Relaxed crystal structures

MnPdSb (F-43m), relaxed in r2SCAN:
{"group": "F-43m", "cell": {"a": 6.206}, "sites": [["Mn", "4a", 0, 0, 0], ["Pd", "4c", 0.25, 0.25, 0.25], ["Sb", "4b", 0.5, 0.5, 0.5]]}

ZrMnSb (F-43m), relaxed in r2SCAN:
{"group": "F-43m", "cell": {"a": 6.322}, "sites": [["Zr", "4a", 0, 0, 0], ["Mn", "4c", 0.25, 0.25, 0.25], ["Sb", "4b", 0.5, 0.5, 0.5]]}

ZrMnSb (F-43m), relaxed in PBE:
{"group": "F-43m", "cell": {"a": 6.268}, "sites": [["Zr", "4a", 0, 0, 0], ["Mn", "4c", 0.25, 0.25, 0.25], ["Sb", "4b", 0.5, 0.5, 0.5]]}

MnNiSb (F-43m), relaxed in r2SCAN:
{"group": "F-43m", "cell": {"a": 6.065}, "sites": [["Mn", "4a", 0, 0, 0], ["Sb", "4c", 0.25, 0.25, 0.25], ["Ni", "4b", 0.5, 0.5, 0.5]]}

MnZnSb (R3m), relaxed in r2SCAN:
{"group": "R3m", "cell": {"a": 4.156, "c": 12.29}, "sites": [["Mn", "3a", 0, 0, 0], ["Zn", "3a", 0, 0, 0.2261], ["Sb", "3a", 0, 0, 0.7774]]}

MnCuSb (F-43m), relaxed in r2SCAN:
{"group": "F-43m", "cell": {"a": 6.086}, "sites": [["Mn", "4a", 0, 0, 0], ["Cu", "4c", 0.25, 0.25, 0.25], ["Sb", "4b", 0.5, 0.5, 0.5]]}

MnBeSb (R3m), relaxed in r2SCAN:
{"group": "R3m", "cell": {"a": 3.967, "c": 11.53}, "sites": [["Mn", "3a", 0, 0, 0], ["Be", "3a", 0, 0, 0.2269], ["Sb", "3a", 0, 0, 0.4886]]}
